Relaxed structures from a DFT study of Ga on Si's site at the 30° Shockley partial in Si (Fd-3m)

They can include metastable forms and reference structures, such as a clean host or a free molecule. Learned potentials proposed many of the starting structures, and made any amorphous part.

The defect in the dipole's cell (GaSi575, charge -1), relaxed in r2SCAN:
576
Lattice="20.5541 -18.8822 0.9265 19.5229 18.8822 -0.7957 0 0 15.3992" pbc="T T T"
Si 12 9.031 -0.319
Si 27.563 9.823 -0.265
Si 16.499 5.892 -0.151
Si 25.382 6.669 -0.176
Si 25.359 9.018 -0.185
Si 14.237 9.811 -0.203
Si 14.26 12.179 -0.181
Si 16.548 3.536 -0.085
Si 23.226 3.528 -0.073
Si 23.172 5.881 -0.126
Si 18.725 6.668 -0.123
Si 18.707 9.025 -0.138
Si 20.931 9.806 -0.134
Si 20.94 12.162 -0.105
Si 23.159 12.947 -0.131
Si 16.502 12.954 -0.116
Si 23.194 15.303 -0.065
Si 21.018 2.739 -0.047
Si 16.56 15.313 -0.042
Si 18.802 16.107 -0.017
Si 12.379 -0.411 0.14
Si 18.913 -0.399 0.082
Si 14.551 0.389 0.068
Si 21.118 0.385 0.061
Si 12.422 -2.779 0.266
Si 25.756 -2.749 0.252
Si 28.087 -6.66 0.403
Si 10.288 -6.036 0.435
Si 10.284 -3.728 0.436
Si 30.328 -3.443 0.444
Si 30.323 -5.835 0.503
Si 8.048 -6.728 0.555
Si 5.879 -2.776 0.671
Si 32.599 -2.715 0.829
Si 5.953 -0.396 0.849
Si 3.789 0.404 0.939
Si 39.552 -0.407 1.068
Si 37.362 0.399 1.12
Si 4.066 2.756 1.16
Si 6.333 3.529 1.242
Si 32.821 -0.374 1.282
Si 6.377 5.895 1.319
Si 33.116 3.609 1.433
Si 33.135 5.948 1.479
Si 8.627 6.649 1.517
Si 28.7 6.716 1.608
Si 28.685 9.054 1.629
Si 10.882 9.842 1.576
Si 9.186 -0.625 1.717
Si 10.949 2.694 1.681
Si 30.907 2.875 1.651
Si 13.136 5.88 1.681
Si 26.505 5.895 1.736
Si 15.359 9.032 1.737
Si 13.173 3.517 1.762
Si 26.548 3.542 1.787
Si 19.842 5.881 1.811
Si 15.367 6.67 1.759
Si 22.059 6.663 1.8
Si 22.037 9.016 1.788
Si 17.591 9.81 1.784
Si 24.253 9.798 1.75
Si 24.254 12.147 1.775
Si 17.607 12.17 1.813
Si 19.837 12.953 1.829
Si 28.83 -0.378 1.943
Si 24.478 0.388 1.939
Si 17.678 2.747 1.861
Si 24.35 2.742 1.852
Si 19.896 3.526 1.867
Si 19.887 15.311 1.901
Si 22.113 16.106 1.884
Si 15.596 -0.401 2.041
Si 22.272 -0.403 1.977
Si 11.246 0.367 2.037
Si 17.8 0.395 2.001
Si 17.966 -16.113 2.096
Si 20.192 -15.317 2.079
Si 20.177 -3.538 2.114
Si 15.726 -2.755 2.128
Si 22.395 -2.756 2.119
Si 20.241 -12.959 2.153
Si 15.824 -12.156 2.205
Si 22.473 -12.178 2.169
Si 15.824 -9.807 2.23
Si 22.482 -9.816 2.193
Si 18.043 -9.029 2.198
Si 24.72 -9.043 2.245
Si 18.018 -6.675 2.181
Si 24.706 -6.68 2.225
Si 13.572 -5.907 2.243
Si 20.237 -5.894 2.175
Si 13.528 -3.553 2.192
Si 26.901 -3.528 2.219
Si 11.383 -9.066 2.346
Si 26.938 -5.892 2.301
Si 9.17 -2.885 2.328
Si 29.125 -2.705 2.3
Si 30.89 0.615 2.262
Si 29.209 -9.85 2.399
Si 11.376 -6.728 2.37
Si 31.451 -6.657 2.462
Si 6.943 -5.958 2.5
Si 6.962 -3.619 2.547
Si 33.7 -5.903 2.661
Si 33.745 -3.539 2.736
Si 7.256 0.365 2.697
Si 36.013 -2.772 2.817
Si 2.717 -0.407 2.86
Si 0.526 0.4 2.912
Si 36.291 -0.417 3.039
Si 34.126 0.384 3.131
Si 7.476 2.706 3.152
Si 34.201 2.765 3.309
Si 32.027 6.716 3.424
Si 9.746 3.434 3.536
Si 29.792 3.716 3.543
Si 9.752 5.826 3.478
Si 29.788 6.025 3.543
Si 11.994 9.032 3.533
Si 11.987 6.65 3.578
Si 27.581 9.809 3.584
Si 14.317 2.736 3.729
Si 27.654 2.768 3.713
Si 16.494 5.885 3.7
Si 23.183 5.881 3.722
Si 18.721 6.666 3.727
Si 25.393 6.673 3.671
Si 18.707 9.023 3.711
Si 25.368 9.023 3.664
Si 14.231 9.816 3.65
Si 20.931 9.807 3.715
Si 14.253 12.185 3.675
Si 20.945 12.164 3.743
Si 16.495 12.956 3.741
Si 23.168 12.95 3.716
Si 27.695 0.4 3.839
Si 21.027 2.741 3.801
Si 16.543 3.527 3.767
Si 23.235 3.527 3.775
Si 16.548 15.315 3.818
Si 23.215 15.308 3.78
Si 18.788 16.108 3.84
Si 18.953 -0.39 3.915
Si 25.524 -0.401 3.913
Si 14.439 0.386 3.949
Si 21.161 0.389 3.899
Si 21.276 -16.114 3.998
Si 16.884 -15.312 4.046
Si 23.522 -15.329 4.015
Si 19.054 -2.74 4.023
Si 12.226 -0.43 4.047
Si 16.92 -12.955 4.113
Si 23.577 -12.975 4.093
Si 19.14 -12.168 4.089
Si 19.15 -9.81 4.123
Si 21.383 -9.044 4.118
Si 21.347 -6.683 4.112
Si 16.908 -5.895 4.11
Si 23.573 -5.903 4.135
Si 16.85 -3.542 4.052
Si 23.523 -3.546 4.068
Si 12.417 -2.776 4.123
Si 25.742 -2.748 4.106
Si 25.817 -12.186 4.159
Si 12.502 -9.834 4.24
Si 25.857 -9.817 4.181
Si 14.704 -9.03 4.16
Si 14.695 -6.68 4.155
Si 28.093 -9.041 4.293
Si 28.091 -6.66 4.253
Si 10.246 -5.916 4.293
Si 30.329 -5.84 4.348
Si 10.226 -3.555 4.3
Si 30.344 -3.452 4.287
Si 8.046 -6.727 4.407
Si 5.919 -2.793 4.513
Si 6.131 -0.431 4.636
Si 32.628 -2.734 4.658
Si 3.924 0.392 4.746
Si 30.935 0.611 4.717
Si 32.985 -0.405 5.027
Si 39.493 -0.406 4.958
Si 37.3 0.398 5.023
Si 4.081 2.756 5.004
Si 6.344 3.522 5.077
Si 6.382 5.891 5.161
Si 33.133 3.613 5.254
Si 33.141 5.95 5.324
Si 30.933 2.864 5.372
Si 8.628 6.647 5.363
Si 10.874 9.843 5.429
Si 10.921 2.681 5.545
Si 13.126 5.87 5.534
Si 28.698 6.721 5.507
Si 28.688 9.058 5.505
Si 13.157 3.502 5.616
Si 26.543 3.547 5.638
Si 26.501 5.899 5.594
Si 15.36 6.662 5.609
Si 22.062 6.663 5.646
Si 15.356 9.025 5.585
Si 22.038 9.015 5.636
Si 17.589 9.805 5.632
Si 24.253 9.796 5.599
Si 24.25 12.144 5.629
Si 28.987 -0.358 5.692
Si 17.684 2.746 5.709
Si 24.346 2.745 5.709
Si 19.9 3.527 5.715
Si 19.845 5.881 5.657
Si 17.611 12.165 5.659
Si 19.841 12.952 5.676
Si 19.895 15.31 5.744
Si 22.123 16.108 5.724
Si 15.632 -0.402 5.846
Si 17.828 0.394 5.824
Si 24.444 0.392 5.833
Si 20.183 -15.31 5.936
Si 22.248 -0.403 5.855
Si 17.956 -16.115 5.956
Si 20.239 -12.951 6.01
Si 22.475 -12.168 6.005
Si 22.496 -9.822 6.033
Si 18.023 -6.679 6.035
Si 20.236 -5.876 6.031
Si 13.536 -3.558 6.04
Si 20.169 -3.53 5.956
Si 15.733 -2.756 5.97
Si 22.39 -2.755 5.973
Si 11.089 0.348 5.987
Si 15.827 -12.153 6.052
Si 15.815 -9.803 6.071
Si 18.028 -9.035 6.054
Si 24.718 -9.045 6.08
Si 24.707 -6.677 6.078
Si 13.579 -5.91 6.085
Si 26.941 -5.883 6.147
Si 26.916 -3.513 6.065
Si 29.152 -2.691 6.134
Si 11.387 -9.069 6.173
Si 11.381 -6.732 6.172
Si 29.201 -9.851 6.251
Si 31.444 -6.656 6.317
Si 9.144 -2.874 6.306
Si 6.937 -5.96 6.354
Si 6.944 -3.623 6.425
Si 33.69 -5.897 6.52
Si 33.73 -3.529 6.603
Si 35.993 -2.764 6.677
Si 2.777 -0.405 6.657
Si 0.586 0.402 6.722
Si 7.091 0.394 6.651
Si 36.153 -0.4 6.934
Si 9.141 -0.622 6.961
Si 33.942 0.416 7.043
Si 7.446 2.725 7.021
Si 34.154 2.776 7.166
Si 9.743 5.832 7.331
Si 32.032 6.717 7.272
Si 9.731 3.443 7.392
Si 29.853 3.547 7.379
Si 29.834 5.907 7.386
Si 11.982 6.651 7.428
Si 11.993 9.031 7.381
Si 27.567 9.823 7.434
Si 16.499 5.889 7.548
Si 25.383 6.669 7.523
Si 25.363 9.018 7.515
Si 14.232 9.811 7.497
Si 14.258 12.179 7.519
Si 27.854 0.424 7.632
Si 14.33 2.736 7.574
Si 27.664 2.768 7.556
Si 16.55 3.533 7.614
Si 23.227 3.529 7.627
Si 23.173 5.881 7.574
Si 18.725 6.667 7.576
Si 18.707 9.024 7.561
Si 20.931 9.806 7.565
Si 20.94 12.163 7.594
Si 23.159 12.948 7.568
Si 16.501 12.954 7.584
Si 23.194 15.305 7.634
Si 25.642 -0.389 7.73
Si 21.019 2.739 7.653
Si 16.559 15.313 7.658
Si 18.802 16.108 7.683
Si 21.289 -16.111 7.84
Si 12.38 -0.412 7.84
Si 18.914 -0.399 7.781
Si 14.552 0.389 7.767
Si 21.119 0.385 7.76
Si 16.854 -15.325 7.9
Si 23.529 -15.315 7.862
Si 23.573 -12.955 7.939
Si 19.113 -12.169 7.937
Si 16.843 -3.54 7.904
Si 23.543 -3.529 7.914
Si 19.051 -2.75 7.879
Si 16.905 -12.972 7.963
Si 25.818 -12.189 8.005
Si 19.126 -9.824 7.965
Si 25.835 -9.819 8.029
Si 14.708 -9.035 8.015
Ga 21.371 -9.033 7.971
Si 14.687 -6.684 8.008
Si 21.353 -6.653 7.951
Si 16.899 -5.895 7.957
Si 23.569 -5.879 7.98
Si 12.424 -2.78 7.965
Si 25.762 -2.736 7.952
Si 12.495 -9.818 8.094
Si 28.076 -9.042 8.147
Si 28.084 -6.66 8.102
Si 10.29 -6.036 8.135
Si 10.285 -3.728 8.135
Si 30.327 -3.444 8.143
Si 30.319 -5.836 8.203
Si 8.05 -6.727 8.254
Si 5.878 -2.774 8.37
Si 32.597 -2.717 8.529
Si 5.951 -0.393 8.548
Si 3.788 0.41 8.641
Si 39.552 -0.407 8.767
Si 37.361 0.399 8.82
Si 4.062 2.765 8.862
Si 6.331 3.532 8.943
Si 32.82 -0.377 8.983
Si 6.373 5.897 9.018
Si 33.115 3.608 9.133
Si 33.135 5.947 9.18
Si 8.623 6.649 9.217
Si 28.701 6.717 9.308
Si 28.688 9.055 9.331
Si 10.874 9.841 9.278
Si 9.186 -0.625 9.416
Si 10.949 2.694 9.38
Si 30.907 2.874 9.352
Si 13.135 5.88 9.379
Si 26.506 5.896 9.437
Si 15.357 9.031 9.436
Si 24.254 9.798 9.449
Si 13.173 3.517 9.461
Si 26.549 3.543 9.487
Si 19.843 5.88 9.51
Si 15.366 6.669 9.458
Si 22.06 6.663 9.5
Si 22.038 9.016 9.487
Si 17.59 9.81 9.483
Si 24.255 12.147 9.474
Si 17.607 12.17 9.512
Si 19.837 12.953 9.529
Si 28.83 -0.378 9.642
Si 24.479 0.391 9.638
Si 17.679 2.745 9.562
Si 24.351 2.744 9.552
Si 19.897 3.526 9.567
Si 19.887 15.31 9.6
Si 22.113 16.106 9.583
Si 15.597 -0.401 9.741
Si 22.274 -0.401 9.677
Si 11.246 0.367 9.736
Si 17.802 0.393 9.703
Si 17.966 -16.114 9.795
Si 20.191 -15.31 9.778
Si 20.244 -12.952 9.844
Si 20.172 -3.528 9.823
Si 15.728 -2.755 9.827
Si 22.394 -2.753 9.816
Si 15.822 -12.156 9.903
Si 22.479 -12.171 9.882
Si 15.814 -9.805 9.939
Si 22.5 -9.823 9.912
Si 18.026 -9.036 9.882
Si 18.026 -6.679 9.877
Si 24.702 -6.684 9.915
Si 13.573 -5.908 9.942
Si 20.239 -5.874 9.859
Si 13.529 -3.554 9.892
Si 26.902 -3.528 9.918
Si 11.387 -9.066 10.048
Si 24.719 -9.05 9.959
Si 26.932 -5.893 9.999
Si 9.171 -2.885 10.027
Si 29.125 -2.705 10
Si 30.89 0.615 9.963
Si 29.199 -9.849 10.101
Si 11.377 -6.728 10.07
Si 31.449 -6.658 10.161
Si 6.943 -5.958 10.199
Si 6.962 -3.62 10.245
Si 33.698 -5.904 10.361
Si 33.744 -3.54 10.437
Si 7.256 0.365 10.397
Si 36.012 -2.772 10.517
Si 2.717 -0.407 10.559
Si 0.526 0.4 10.612
Si 36.29 -0.418 10.738
Si 34.125 0.384 10.83
Si 7.476 2.706 10.85
Si 34.201 2.765 11.008
Si 32.027 6.716 11.124
Si 9.747 3.434 11.236
Si 29.792 3.716 11.243
Si 9.752 5.826 11.176
Si 29.788 6.025 11.244
Si 11.993 9.032 11.231
Si 11.987 6.65 11.277
Si 14.231 9.815 11.349
Si 27.581 9.809 11.284
Si 14.317 2.736 11.428
Si 27.654 2.768 11.414
Si 16.494 5.885 11.399
Si 23.183 5.881 11.422
Si 18.721 6.665 11.426
Si 25.393 6.673 11.37
Si 18.707 9.023 11.409
Si 25.368 9.023 11.364
Si 20.931 9.807 11.414
Si 14.253 12.184 11.374
Si 20.945 12.164 11.442
Si 23.168 12.949 11.415
Si 16.495 12.955 11.44
Si 27.696 0.4 11.539
Si 21.027 2.742 11.501
Si 16.543 3.527 11.466
Si 23.235 3.528 11.475
Si 16.547 15.315 11.517
Si 23.216 15.307 11.478
Si 18.788 16.107 11.539
Si 18.953 -0.389 11.623
Si 25.524 -0.4 11.612
Si 14.439 0.386 11.648
Si 21.16 0.389 11.599
Si 21.276 -16.114 11.695
Si 16.884 -15.312 11.743
Si 23.522 -15.329 11.728
Si 19.054 -2.739 11.731
Si 12.226 -0.43 11.746
Si 16.921 -12.955 11.809
Si 23.577 -12.974 11.797
Si 19.141 -12.168 11.78
Si 19.151 -9.81 11.804
Si 21.385 -9.043 11.819
Si 21.348 -6.683 11.794
Si 16.908 -5.895 11.799
Si 23.573 -5.902 11.827
Si 16.85 -3.541 11.752
Si 23.523 -3.545 11.763
Si 12.417 -2.776 11.822
Si 25.742 -2.748 11.804
Si 25.817 -12.187 11.863
Si 12.502 -9.834 11.948
Si 25.857 -9.817 11.885
Si 14.704 -9.03 11.868
Si 14.695 -6.68 11.856
Si 28.091 -6.66 11.95
Si 28.092 -9.041 12.006
Si 10.246 -5.916 11.992
Si 30.329 -5.84 12.048
Si 10.226 -3.555 11.999
Si 30.344 -3.452 11.987
Si 8.047 -6.727 12.106
Si 5.92 -2.795 12.212
Si 6.134 -0.433 12.336
Si 32.628 -2.733 12.359
Si 3.926 0.386 12.446
Si 30.935 0.612 12.418
Si 32.987 -0.403 12.728
Si 39.493 -0.407 12.657
Si 37.3 0.398 12.722
Si 4.086 2.748 12.706
Si 6.347 3.518 12.778
Si 6.386 5.888 12.86
Si 33.134 3.614 12.954
Si 33.142 5.951 13.024
Si 30.934 2.864 13.073
Si 8.632 6.646 13.064
Si 10.88 9.843 13.131
Si 10.922 2.68 13.244
Si 13.127 5.87 13.232
Si 28.696 6.721 13.207
Si 28.684 9.057 13.206
Si 13.158 3.502 13.315
Si 26.541 3.545 13.338
Si 26.499 5.897 13.294
Si 15.361 6.662 13.308
Si 22.061 6.663 13.346
Si 15.357 9.025 13.283
Si 22.036 9.015 13.335
Si 17.591 9.805 13.331
Si 24.252 9.796 13.298
Si 24.25 12.144 13.329
Si 28.987 -0.359 13.391
Si 17.682 2.749 13.41
Si 24.344 2.743 13.41
Si 19.899 3.528 13.414
Si 19.844 5.882 13.357
Si 17.611 12.165 13.358
Si 19.841 12.951 13.375
Si 19.894 15.308 13.443
Si 22.123 16.104 13.423
Si 15.631 -0.401 13.546
Si 17.826 0.398 13.527
Si 24.443 0.389 13.533
Si 20.184 -15.316 13.635
Si 22.246 -0.404 13.555
Si 17.956 -16.114 13.654
Si 20.237 -12.957 13.701
Si 15.829 -12.153 13.748
Si 22.469 -12.173 13.719
Si 18.043 -9.028 13.737
Si 18.016 -6.674 13.731
Si 20.234 -5.895 13.716
Si 13.534 -3.557 13.741
Si 20.173 -3.539 13.664
Si 15.732 -2.755 13.669
Si 22.39 -2.757 13.67
Si 11.089 0.348 13.686
Si 15.825 -9.804 13.778
Si 22.483 -9.811 13.752
Si 24.722 -9.037 13.794
Si 24.712 -6.672 13.769
Si 13.577 -5.909 13.784
Si 26.947 -5.881 13.846
Si 26.916 -3.513 13.763
Si 29.153 -2.691 13.834
Si 11.383 -9.069 13.876
Si 11.38 -6.732 13.872
Si 29.209 -9.852 13.954
Si 31.446 -6.655 14.016
Si 9.144 -2.875 14.005
Si 6.937 -5.962 14.054
Si 6.944 -3.625 14.124
Si 33.691 -5.897 14.22
Si 33.731 -3.528 14.303
Si 35.994 -2.764 14.377
Si 2.778 -0.41 14.356
Si 0.586 0.399 14.421
Si 7.092 0.392 14.351
Si 36.154 -0.399 14.634
Si 9.142 -0.623 14.661
Si 33.946 0.422 14.743
Si 7.449 2.722 14.721
Si 34.16 2.784 14.865
Si 9.747 5.83 15.031
Si 32.031 6.716 14.971
Si 9.733 3.442 15.092
Si 29.851 3.544 15.079
Si 29.832 5.905 15.086
Si 11.986 6.65 15.128
Si 27.849 0.417 15.332
Si 14.33 2.737 15.274
Si 27.661 2.764 15.256
Si 25.636 -0.398 15.431
Si 21.29 -16.115 15.539
Si 16.864 -15.315 15.599
Si 23.531 -15.325 15.562
Si 23.58 -12.964 15.639
Si 19.135 -12.172 15.636
Si 16.841 -3.539 15.604
Si 23.53 -3.539 15.613
Si 19.049 -2.752 15.579
Si 16.911 -12.957 15.662
Si 25.824 -12.193 15.705
Si 19.146 -9.814 15.664
Si 25.845 -9.823 15.73
Si 14.709 -9.034 15.714
Si 21.374 -9.035 15.669
Si 14.685 -6.684 15.708
Si 21.352 -6.676 15.652
Si 16.897 -5.894 15.656
Si 23.581 -5.897 15.68
Si 12.494 -9.819 15.794
Si 28.086 -9.041 15.848
